Relaxed structures from a DFT study of these cases:
- a Ga vacancy with added 3 H near the interface of amorphous Al2O3 on amorphous InGaZnO4
- a Ga vacancy near the interface of amorphous Al2O3 on amorphous InGaZnO4

They can include metastable forms and reference structures, such as a clean host or a free molecule. Learned potentials proposed many of the starting structures, and made any amorphous part.

A periodic cell (Al52Ga19H3In20O158Zn20, charge +4, net moment 2 μB), relaxed in r2SCAN:
272
Lattice="11 0 0 0 11 0 0 0 25.6374" pbc="T T T"
O 7.536 9.498 0.222
O 0.277 9.927 0.239
Ga 8.307 3.735 0.272
In 2.594 3.907 0.556
Zn 6.937 0.274 0.684
Zn 3.569 0.471 0.688
O 5.678 7.204 0.662
Ga 5.688 5.306 1.033
In 9.396 9.107 0.964
O 9.041 5.261 1.123
In 3.579 7.513 1.075
O 5.819 3.236 1.174
In 10.99 6.128 1.164
O 1.402 7.716 1.167
O 3.843 5.367 1.411
O 9.101 2.608 1.541
Zn 10.974 2.891 1.643
O 3.3 9.851 1.737
O 0.481 0.971 1.776
O 3.237 2.119 1.794
Zn 1.434 9.648 1.824
O 1.025 4.38 2.235
O 5.732 0.244 2.358
O 9.658 7.551 2.434
O 8.784 10.624 2.38
Ga 5.528 2.078 2.506
O 6.412 5.597 2.8
Zn 8.433 5.893 2.853
Ga 10.348 0.302 3.04
O 4.305 7.734 3.092
Zn 8.677 2.914 3.354
O 0.363 9.703 3.476
Ga 2.799 1.931 3.556
In 4.277 9.879 3.588
O 7.034 2.077 3.681
O 0.993 6.636 3.742
Zn 4.957 4.718 3.845
Ga 10.678 7.943 3.898
O 4.537 2.666 4.018
Ga 1.432 4.816 4.001
In 7.383 10.943 4.024
Zn 2.821 7.126 4.106
In 6.112 7.354 4.183
O 9.483 4.388 4.29
O 10.017 1.489 4.406
O 2.887 0.335 4.515
O 6.069 9.41 4.494
O 1.677 2.939 4.58
O 3.229 5.212 4.611
O 8.113 6.921 4.726
Zn 1.486 9.82 5.059
O 6.405 4.274 5.232
Zn 10.774 3.185 5.319
O 2.998 8.672 5.287
O 8.835 10.059 5.323
Ga 5.935 2.482 5.373
O 10.764 8.155 5.72
In 8.286 5.082 5.833
O 6.81 0.992 5.927
O 0.884 4.812 6.005
O 5.402 6.716 6.037
In 9.814 0.547 6.351
In 2.8 3.971 6.43
In 8.722 8.248 6.391
Zn 2.73 0.699 6.541
Zn 0.296 6.489 6.669
O 0.834 10.709 6.696
O 4.676 2.982 6.801
In 3.72 7.523 6.905
O 10.046 2.575 7.046
Zn 5.638 4.98 7
O 9.4 6.307 7.221
O 4.272 10.777 7.292
In 6.473 10.76 7.534
O 7.142 8.764 7.581
O 2.298 2.283 7.692
O 7.445 4.391 7.694
O 1.626 7.562 7.663
O 3.726 5.445 7.756
Ga 0.803 9.245 7.855
O 8.554 0.435 8.047
Ga 4.326 2.148 8.496
In 8.054 2.507 8.47
O 6.126 1.656 8.724
In 0.316 2.967 8.699
O 10.159 9.052 8.698
O 4.292 8.181 8.791
Zn 8.745 5.457 8.852
Ga 4.018 10.025 8.985
O 2.04 9.659 9.235
In 6.402 7.983 9.349
O 9.429 3.752 9.597
Ga 4.204 5.33 9.55
Zn 2.067 7.625 9.627
O 3.692 0.761 9.723
O 0.065 1.146 9.668
O 5.949 5.9 9.681
O 5.899 10.072 9.69
Zn 1.761 0.468 9.926
O 4.238 3.488 9.87
In 9.472 10.876 9.869
O 1.548 4.013 9.978
O 8.354 7.028 10.04
Ga 9.961 7.949 10.265
O 0.42 6.899 10.454
Zn 6.29 0.833 10.551
O 8.158 1.391 10.554
O 3.232 6.469 10.687
Ga 2.85 3.129 11.037
Zn 7.143 5.74 11.176
O 9.841 9.459 11.377
In 1.006 5.263 11.616
O 5.944 7.681 11.647
O 2.237 1.487 11.688
In 9.086 2.822 11.691
Zn 3.841 0.241 11.795
Ga 4.087 7.638 11.845
O 3.331 9.409 11.78
O 5.301 1.338 12.126
H 6.298 8.377 12.223
O 10.891 3.487 12.342
O 8.007 4.569 12.297
O 2.819 4.309 12.414
O 10.181 0.871 12.794
O 8.955 7.145 12.839
Ga 0.911 1.522 12.965
Ga 10.552 9.959 13.086
O 8.134 7.891 13.317
O 0.633 8.387 13.385
Ga 2.372 9.107 13.378
O 3.401 7.416 13.485
O 0.41 5.646 13.569
Ga 5.958 2.019 13.656
O 7.81 2.238 13.662
O 1.38 10.785 13.793
O 5.791 3.86 13.885
Zn 3.93 4.441 13.903
Al 7.662 4.177 14.01
H 7.351 9.995 14.064
Al 10.982 4.044 14.157
O 6.4 10.133 14.192
O 1.026 2.616 14.351
O 9.415 10.021 14.537
Al 0.532 7.05 14.562
H 5.932 8.278 14.71
O 9.332 3.867 14.841
In 9.224 1.163 14.883
O 7.375 5.688 14.998
O 3.073 9.311 15.104
O 5.306 1.491 15.344
O 4.076 5.757 15.417
Al 3.59 7.559 15.378
O 5.578 7.704 15.416
O 10.093 7.281 15.52
O 1.897 6.819 15.611
O 3.088 3.501 15.736
Al 1.89 10.482 15.697
Al 6.154 10.967 15.743
Al 5.784 5.769 15.884
O 0.622 4.337 16.029
Al 9.749 9.018 15.97
Al 1.344 2.572 16.109
Al 2.354 5.141 16.126
Al 8.546 6.554 16.097
O 7.795 0.371 16.279
O 2.224 1.072 16.263
O 10.493 1.958 16.416
Al 4.582 2.791 16.425
O 8.14 8.324 16.386
O 0.379 9.717 16.352
Al 9.735 3.625 16.704
O 5.737 4.139 16.745
O 5.465 9.82 16.871
Al 6.501 8.32 17.034
O 8.87 5.188 17.189
O 8.04 2.844 17.261
O 3.834 7.717 17.317
O 6.637 6.454 17.386
O 2.643 10.21 17.64
Al 7.243 4.355 17.662
Al 7.864 1.202 17.848
O 4.249 1.981 17.924
O 2.447 5.273 17.868
Al 4.101 9.357 17.89
O 1.502 2.647 18.037
Al 0.888 9.631 18.097
Al 2.584 1.094 18.155
Al 2.67 6.924 18.412
O 10.284 3.558 18.507
O 1.316 8.002 18.573
O 10.15 9.153 18.63
O 6.44 0.586 18.674
Al 10.857 1.85 18.735
Al 1.117 4.358 18.709
O 0.847 0.273 18.834
O 9.305 0.876 18.795
O 6.727 8.546 18.783
O 0.08 5.794 18.918
Al 7.179 6.826 19.206
Al 9.426 5.092 19.269
Al 10.654 7.49 19.324
O 7.442 4.784 19.358
O 8.912 6.871 19.369
Al 5.072 1.559 19.495
O 4.504 9.383 19.653
Al 9.439 10.359 19.708
Al 6.339 10.018 19.846
O 3.304 0.92 19.879
O 3.426 6.773 19.986
O 1.872 4.282 20.375
O 5.914 6.423 20.382
O 0.448 1.969 20.479
O 5.955 2.844 20.465
O 7.952 10.251 20.552
Al 0.957 0.24 20.754
Al 6.12 4.657 20.826
Al 4.817 7.804 20.773
O 5.522 0.398 20.905
O 2.038 9.797 20.863
O 9.773 4.718 20.972
O 0.088 7.503 21.043
Al 3.725 10.514 20.973
Al 2.936 5.513 21.116
O 10.419 10.434 21.122
Al 1.307 3.035 21.521
O 6.172 8.828 21.482
O 4.363 4.612 21.68
Al 6.577 1.696 21.832
Al 1.645 8.208 21.798
Al 0.05 5.805 21.856
O 3.588 8.277 22.032
O 1.811 6.319 22.206
Al 7.577 9.648 22.17
O 8.247 2.367 22.26
O 7.178 4.88 22.317
Al 8.86 4.21 22.414
O 2.695 2.481 22.529
O 0.99 0.517 22.569
O 0.457 4.019 22.673
O 3.851 10.956 22.78
Al 10.599 10.274 22.902
O 6.981 0.141 23.036
Al 4.13 3.405 22.954
O 9.05 9.102 23.015
O 5.595 2.43 23.15
O 9.764 5.94 23.117
Al 2.468 0.882 23.339
O 0.766 8.9 23.293
O 5.019 6.465 23.647
Al 6.578 5.787 23.719
Al 4.13 7.933 23.65
Al 9.272 7.476 23.763
Al 5.338 10.85 23.751
Al 8.681 1.712 23.867
O 9.993 0.548 24.225
O 9.333 3.534 24.218
O 7.577 7.187 24.216
O 5.338 9.149 24.261
Al 0.118 3.944 24.36
O 4.048 3.49 24.73
O 2.826 8.084 24.8
O 2.166 0.547 25.005
Al 5.704 2.647 25.028
Al 1.042 8.406 25.012
O 6.711 4.635 25.113
O 7.484 1.972 25.181
O 10.287 7.661 25.221
Al 6.531 8.239 25.198
O 5.19 0.82 25.252
O 1.029 5.141 25.263
O 0.633 2.591 25.381
Al 0.455 0.759 25.513

A periodic cell (Al52Ga19H3In20O158Zn20, charge +2), relaxed in r2SCAN:
272
Lattice="11 0 0 0 11 0 0 0 25.6374" pbc="T T T"
O 7.564 9.525 0.188
O 0.294 9.937 0.204
Ga 8.316 3.763 0.286
In 2.6 3.917 0.565
O 5.698 7.221 0.646
Zn 6.989 0.292 0.736
Zn 3.59 0.511 0.709
In 9.416 9.129 0.957
Ga 5.689 5.325 1.056
O 9.051 5.282 1.136
In 3.6 7.547 1.075
O 1.418 7.743 1.135
O 5.824 3.243 1.188
In 0.014 6.143 1.202
O 3.841 5.406 1.353
O 9.096 2.622 1.542
Zn 10.978 2.877 1.636
O 0.45 0.959 1.75
O 3.325 9.859 1.718
O 3.193 2.145 1.783
Zn 1.451 9.677 1.804
O 1.026 4.361 2.218
O 5.763 0.286 2.372
O 9.641 7.571 2.407
O 8.76 10.648 2.36
Ga 5.628 2.118 2.566
O 6.41 5.611 2.811
Zn 8.419 5.922 2.874
Ga 10.331 0.303 3.044
O 4.327 7.736 3.096
Zn 8.732 2.934 3.376
O 0.355 9.706 3.431
Ga 2.843 1.949 3.56
O 0.984 6.639 3.617
In 4.295 9.878 3.586
O 7.098 2.108 3.742
Zn 4.998 4.759 3.931
Ga 10.658 7.937 3.876
O 4.568 2.702 4.022
Ga 1.409 4.825 3.984
Zn 2.819 7.114 4.087
In 7.382 10.958 4.077
O 9.52 4.421 4.284
In 6.112 7.354 4.291
O 10.026 1.484 4.409
O 2.933 0.331 4.475
O 6.076 9.402 4.478
O 1.698 2.938 4.572
O 3.217 5.213 4.554
O 8.13 6.954 4.749
Zn 1.491 9.797 5.013
Zn 10.799 3.168 5.317
O 6.443 4.316 5.268
O 2.974 8.63 5.281
O 8.847 10.085 5.327
Ga 5.922 2.545 5.441
O 10.801 8.149 5.661
In 8.33 5.127 5.843
O 6.514 0.9 5.867
O 0.873 4.853 5.924
O 5.31 6.678 6.093
In 9.882 0.501 6.41
In 2.796 4.004 6.394
Zn 2.77 0.673 6.539
In 8.813 8.341 6.553
O 0.944 10.758 6.616
Zn 0.311 6.509 6.668
O 4.716 3.138 6.866
O 10.137 2.539 7.026
In 3.64 7.548 6.973
Zn 5.697 5.054 7.204
O 9.434 6.333 7.247
O 4.183 10.603 7.304
In 6.364 10.73 7.55
O 7.08 8.739 7.614
O 2.359 2.297 7.654
O 7.554 4.376 7.68
O 3.435 5.503 7.746
O 1.535 7.609 7.725
Ga 0.79 9.324 7.824
O 8.404 0.539 7.941
O 10.012 9.365 8.165
Ga 4.25 2.211 8.522
In 7.991 2.517 8.512
O 6.038 1.669 8.731
In 0.32 2.921 8.71
Zn 8.826 5.461 8.884
O 4.215 8.161 8.867
Ga 3.938 9.998 9.061
O 5.791 5.76 9.325
O 1.92 9.634 9.313
In 6.304 7.934 9.389
Ga 3.981 5.365 9.502
O 0.004 1.066 9.551
O 9.437 3.711 9.596
O 3.604 0.768 9.706
Zn 1.74 7.645 9.739
O 5.835 10.077 9.71
In 9.392 10.784 9.677
O 4.174 3.527 9.889
Zn 1.673 0.426 10.028
O 1.533 3.938 10.013
O 8.202 6.907 10.07
O 8.148 1.328 10.539
Zn 6.248 0.834 10.55
O 0.154 6.811 10.593
O 3.007 6.461 10.691
Ga 2.85 3.064 11.085
Zn 6.835 5.638 11.099
Ga 9.581 7.617 11.065
O 9.895 9.451 11.169
O 5.845 7.351 11.495
In 9.034 2.826 11.648
In 1.024 5.214 11.63
O 2.187 1.438 11.705
Zn 3.862 0.232 11.813
Ga 4.077 7.588 11.8
O 3.371 9.4 11.761
O 5.237 1.456 12.086
O 7.845 4.519 12.213
O 10.776 3.549 12.352
H 7.04 7.953 12.355
O 2.821 4.245 12.458
O 10.292 0.656 12.866
O 8.966 7.715 12.886
O 7.708 8.486 12.884
Ga 10.222 9.705 13.009
Ga 0.998 1.307 13.107
O 0.666 8.488 13.398
Ga 2.449 9.156 13.403
O 3.381 7.422 13.461
O 7.894 2.2 13.641
O 0.451 5.652 13.584
Ga 6.037 1.806 13.695
H 7.016 10.146 13.704
Zn 3.998 4.317 13.901
O 1.813 10.869 13.933
O 5.816 3.699 13.955
Al 7.621 4.142 13.965
Al 10.945 4.042 14.124
O 6.327 10.713 14.081
O 0.95 2.582 14.349
Al 0.595 7.086 14.523
H 6.13 7.856 14.585
O 9.414 9.979 14.63
O 9.309 3.934 14.849
In 9.273 1.091 14.876
O 7.346 5.66 14.986
O 3.167 9.242 15.175
Al 3.625 7.511 15.334
O 4.092 5.715 15.379
O 5.643 7.644 15.395
O 5.311 1.52 15.468
O 10.195 7.263 15.54
O 1.93 6.811 15.609
O 3.071 3.481 15.745
Al 2.029 10.476 15.737
Al 6.192 0.029 15.825
Al 5.778 5.747 15.92
O 0.62 4.324 16.037
Al 8.636 6.502 15.958
Al 9.82 8.976 16.022
Al 1.33 2.568 16.109
Al 2.35 5.128 16.101
O 7.845 0.366 16.333
O 2.223 1.084 16.342
O 10.48 1.963 16.442
O 8.197 8.231 16.382
O 0.465 9.709 16.353
Al 4.574 2.81 16.466
Al 9.724 3.638 16.694
O 5.717 4.15 16.806
O 5.536 9.771 16.839
Al 6.565 8.272 17.017
O 8.874 5.219 17.18
O 8.036 2.876 17.283
O 3.896 7.679 17.312
O 6.593 6.427 17.444
Al 7.247 4.402 17.669
O 2.712 10.213 17.668
Al 7.886 1.236 17.868
O 2.458 5.271 17.852
Al 4.16 9.326 17.857
O 4.233 2.03 17.987
O 1.496 2.662 18.065
Al 0.942 9.635 18.089
Al 2.593 1.116 18.186
Al 2.704 6.918 18.392
O 10.28 3.574 18.511
O 1.352 8.003 18.576
O 10.176 9.157 18.598
O 6.44 0.599 18.661
Al 10.868 1.866 18.729
Al 1.122 4.369 18.694
O 0.869 0.275 18.837
O 9.32 0.895 18.822
O 6.773 8.554 18.771
O 0.091 5.804 18.908
Al 7.202 6.831 19.209
Al 9.439 5.101 19.271
Al 10.676 7.495 19.313
O 7.474 4.787 19.378
O 8.934 6.881 19.402
Al 5.079 1.569 19.514
O 4.538 9.379 19.637
Al 9.467 10.361 19.695
Al 6.364 10.021 19.83
O 3.303 0.921 19.92
O 3.451 6.77 19.978
O 1.877 4.296 20.373
O 5.94 6.427 20.393
O 0.459 1.972 20.485
O 5.979 2.845 20.48
O 7.977 10.26 20.542
Al 0.988 0.245 20.747
Al 6.147 4.661 20.83
Al 4.843 7.807 20.762
O 5.544 0.396 20.901
O 2.058 9.79 20.857
O 9.799 4.719 20.975
O 0.115 7.504 21.032
Al 3.748 10.498 20.977
Al 2.956 5.516 21.108
O 10.449 10.428 21.109
Al 1.32 3.045 21.518
O 6.199 8.832 21.47
O 4.378 4.607 21.675
Al 6.595 1.697 21.841
Al 1.666 8.211 21.789
Al 0.073 5.811 21.85
O 3.618 8.294 22.019
O 1.838 6.328 22.202
Al 7.595 9.659 22.16
O 8.265 2.376 22.264
O 7.196 4.885 22.327
Al 8.879 4.224 22.416
O 2.709 2.489 22.526
O 1.017 0.51 22.565
O 0.481 4.031 22.678
O 3.875 10.961 22.784
Al 10.619 10.277 22.892
O 6.995 0.147 23.028
Al 4.147 3.408 22.959
O 9.068 9.11 23.002
O 9.783 5.955 23.107
O 5.61 2.432 23.156
Al 2.49 0.889 23.338
O 0.781 8.896 23.279
O 5.032 6.467 23.619
Al 4.154 7.94 23.64
Al 6.59 5.793 23.728
Al 9.289 7.486 23.761
Al 5.36 10.86 23.764
Al 8.7 1.734 23.875
O 10.007 0.561 24.205
O 9.342 3.556 24.217
O 7.593 7.196 24.208
O 5.363 9.152 24.247
Al 0.129 3.963 24.365
O 4.059 3.486 24.731
O 2.848 8.097 24.78
O 2.188 0.566 25.005
Al 5.713 2.645 25.046
Al 1.059 8.406 25.002
O 6.718 4.649 25.125
O 7.499 1.986 25.183
O 10.299 7.671 25.213
Al 6.557 8.256 25.195
O 5.212 0.824 25.261
O 1.03 5.159 25.27
O 0.634 2.597 25.365
Al 0.469 0.766 25.501

A periodic cell (Al52Ga19H3In20O158Zn20), relaxed in r2SCAN:
272
Lattice="11 0 0 0 11 0 0 0 25.6374" pbc="T T T"
O 7.588 9.496 0.248
O 0.281 9.924 0.25
Ga 8.282 3.748 0.315
In 2.573 3.951 0.514
Zn 6.887 0.254 0.643
O 5.707 7.184 0.642
Zn 3.604 0.529 0.703
Ga 5.695 5.303 1.092
O 8.977 5.329 1.055
In 3.584 7.524 1.095
O 1.395 7.72 1.131
In 9.422 9.102 1.101
O 5.885 3.241 1.183
In 10.959 6.14 1.163
O 3.84 5.396 1.331
O 3.096 2.207 1.63
O 9.057 2.655 1.603
O 3.361 9.772 1.574
Zn 10.96 2.88 1.656
O 0.416 0.966 1.751
Zn 1.492 9.651 1.838
O 5.66 0.318 2.19
O 0.919 4.452 2.181
O 9.686 7.513 2.532
Ga 5.804 2.095 2.566
O 8.845 10.53 2.605
O 6.414 5.571 2.87
Zn 8.457 5.792 2.911
Ga 10.425 0.301 3.14
O 4.376 7.722 3.097
Ga 2.885 2.006 3.425
In 4.38 9.908 3.438
Zn 8.84 2.831 3.518
O 0.455 9.71 3.501
O 1.133 6.697 3.687
O 7.148 1.987 3.833
O 4.623 2.683 3.89
Zn 5.017 4.705 3.995
Ga 1.349 4.844 3.967
Ga 10.805 7.945 3.951
O 2.962 0.333 4.124
O 9.306 4.542 4.21
Zn 2.949 7.11 4.284
In 6.112 7.376 4.294
O 1.673 2.969 4.36
O 6.164 9.461 4.403
In 7.606 10.949 4.389
O 10.075 1.495 4.466
O 3.219 5.171 4.564
O 7.991 6.952 5.018
Zn 1.673 10.145 5.009
O 3.057 8.824 5.14
Ga 5.744 2.387 5.506
O 6.19 4.2 5.528
Zn 0.101 2.784 5.624
O 10.75 8.087 5.744
O 8.933 10.158 5.795
O 0.808 4.82 5.855
In 8.281 5.02 5.924
O 6.708 0.957 6.099
O 5.123 6.788 6.093
In 2.768 3.97 6.321
O 4.14 2.272 6.547
Zn 0.343 6.473 6.688
In 8.777 8.23 6.659
O 1.004 10.68 6.76
In 3.986 8.274 6.932
In 9.945 0.405 7.093
Zn 2.778 0.848 7.061
O 9.734 2.527 7.114
O 1.486 2.466 7.153
Zn 5.63 5.315 7.346
O 9.464 6.25 7.339
O 4.229 10.365 7.356
O 1.852 7.554 7.579
O 7.014 8.795 7.734
O 7.459 4.439 7.758
Ga 0.933 9.153 7.832
In 6.392 10.832 7.797
O 3.945 4.459 8
O 10.192 8.937 8.411
O 8.378 0.389 8.531
In 8.035 2.574 8.516
Ga 4.331 2.68 8.517
O 6.021 1.933 8.665
In 0.238 3.07 8.739
Zn 8.559 5.545 8.971
O 4.226 8.273 9.04
O 3.282 1.143 9.07
O 5.901 5.993 9.248
O 10.889 1.027 9.298
O 1.979 9.691 9.35
Ga 3.884 10.165 9.262
In 6.338 8.043 9.543
O 9.464 3.873 9.615
Zn 2.286 7.532 9.562
O 5.643 10.459 9.909
Zn 1.599 0.502 9.959
O 1.625 3.931 10.005
Ga 9.978 7.971 10.018
O 8.335 7.102 10.102
Ga 4.661 5.224 10.333
O 4.458 3.352 10.406
O 0.471 6.976 10.37
In 9.336 0.301 10.511
Zn 5.948 1.446 10.577
O 7.909 1.839 10.707
O 3.181 6.362 10.788
Ga 2.778 3.026 11.189
O 9.815 9.423 11.212
O 2.089 1.385 11.58
In 1.171 5.375 11.585
In 9.095 3.224 11.662
O 6.09 8.251 11.669
O 3.585 9.322 11.809
Ga 4.328 7.459 11.95
O 5.362 5.798 12.033
Zn 7.338 6.541 11.969
Zn 5.413 10.108 12.14
O 5.315 1.048 12.321
O 10.945 3.666 12.283
O 10.097 0.964 12.514
O 8.067 4.793 12.486
O 2.726 4.192 12.601
Ga 0.903 1.225 12.941
O 8.92 7.442 12.979
Ga 10.041 8.966 12.978
H 9.455 6.642 13.105
Ga 2.479 9.156 13.296
Zn 4.311 4.828 13.444
O 0.729 8.322 13.419
O 3.403 7.381 13.527
O 0.408 5.685 13.578
Ga 5.987 1.972 13.704
O 7.843 2.235 13.768
O 1.578 10.76 13.846
O 5.85 3.775 14.04
H 7.362 9.851 14.027
Al 0.035 4.021 14.082
Al 7.695 4.133 14.083
O 6.431 10.108 14.136
O 0.756 2.378 14.329
O 9.431 9.932 14.432
Al 0.657 7.013 14.626
H 6.018 8.024 14.638
In 9.369 1.115 14.726
O 9.391 3.904 14.868
O 7.386 5.641 15.077
O 3.108 9.241 15.141
O 5.369 1.408 15.406
O 4.112 5.666 15.37
Al 3.615 7.499 15.357
O 5.619 7.614 15.419
O 10.194 7.274 15.568
Al 1.904 10.441 15.609
O 1.967 6.743 15.704
Al 6.239 10.91 15.74
O 3.06 3.355 15.785
O 0.694 4.266 15.949
Al 5.782 5.686 15.924
Al 9.767 9.011 15.945
Al 8.641 6.505 16.042
Al 1.363 2.505 16.053
Al 2.457 5.019 16.069
O 7.906 0.287 16.229
O 2.192 0.989 16.298
O 0.385 9.715 16.339
Al 4.594 2.734 16.396
O 8.17 8.255 16.355
O 10.48 1.9 16.479
Al 9.748 3.583 16.676
O 5.721 4.09 16.824
O 5.531 9.754 16.848
Al 6.534 8.238 17.022
O 8.049 2.826 17.247
O 8.902 5.173 17.208
O 3.904 7.661 17.315
O 6.611 6.399 17.441
Al 7.26 4.337 17.671
O 2.685 10.166 17.698
Al 7.917 1.162 17.781
O 2.491 5.205 17.84
O 4.265 1.918 17.912
Al 4.142 9.312 17.852
O 1.514 2.602 18.038
Al 2.599 1.052 18.139
Al 0.926 9.605 18.069
Al 2.688 6.871 18.352
O 10.306 3.54 18.489
O 1.336 7.96 18.525
O 6.486 0.554 18.628
O 10.18 9.125 18.626
Al 10.874 1.816 18.665
Al 1.152 4.311 18.677
O 0.852 0.234 18.829
O 9.316 0.851 18.794
O 6.78 8.517 18.769
O 0.122 5.762 18.911
Al 9.461 5.065 19.244
Al 7.208 6.792 19.203
Al 10.688 7.463 19.298
O 7.476 4.754 19.371
O 8.945 6.844 19.364
Al 5.101 1.526 19.46
O 4.542 9.352 19.629
Al 9.467 10.336 19.695
Al 6.371 9.991 19.812
O 3.31 0.902 19.885
O 3.431 6.751 19.955
O 5.977 2.816 20.438
O 1.884 4.25 20.361
O 5.93 6.399 20.372
O 0.449 1.946 20.453
O 7.976 10.219 20.537
Al 0.973 0.222 20.729
Al 6.138 4.631 20.813
Al 4.83 7.779 20.756
O 2.05 9.767 20.847
O 5.549 0.371 20.863
Al 3.737 10.486 20.943
O 9.784 4.71 20.962
O 0.115 7.487 21.021
Al 2.945 5.49 21.082
O 10.436 10.414 21.115
Al 1.305 3.008 21.504
O 6.19 8.799 21.465
O 4.373 4.585 21.638
Al 6.593 1.675 21.815
Al 0.061 5.795 21.843
Al 1.661 8.191 21.794
O 3.606 8.262 22.018
O 8.263 2.35 22.245
O 1.828 6.294 22.183
Al 7.585 9.627 22.154
O 7.19 4.872 22.306
Al 8.868 4.203 22.403
O 1.013 0.5 22.542
O 2.702 2.47 22.517
O 0.453 3.996 22.657
O 3.86 10.938 22.747
Al 4.143 3.396 22.933
Al 10.61 10.268 22.896
O 6.969 0.117 22.999
O 9.057 9.092 23.001
O 5.619 2.444 23.111
O 9.781 5.958 23.103
Al 2.48 0.869 23.331
O 0.768 8.883 23.289
O 5.025 6.446 23.577
Al 4.147 7.915 23.645
Al 6.58 5.776 23.717
Al 5.338 10.829 23.726
Al 9.279 7.48 23.783
Al 8.711 1.737 23.871
O 10.003 0.544 24.193
O 9.316 3.547 24.198
O 7.578 7.183 24.2
Al 0.101 3.939 24.349
O 5.368 9.132 24.258
O 4.066 3.506 24.696
O 2.83 8.049 24.769
O 2.167 0.54 24.99
Al 5.72 2.673 25.013
Al 1.048 8.405 25.026
O 6.689 4.612 25.087
O 5.182 0.844 25.171
O 7.498 1.959 25.166
O 1.005 5.155 25.218
O 10.267 7.683 25.243
Al 6.57 8.24 25.22
O 0.582 2.58 25.357
Al 0.461 0.752 25.526
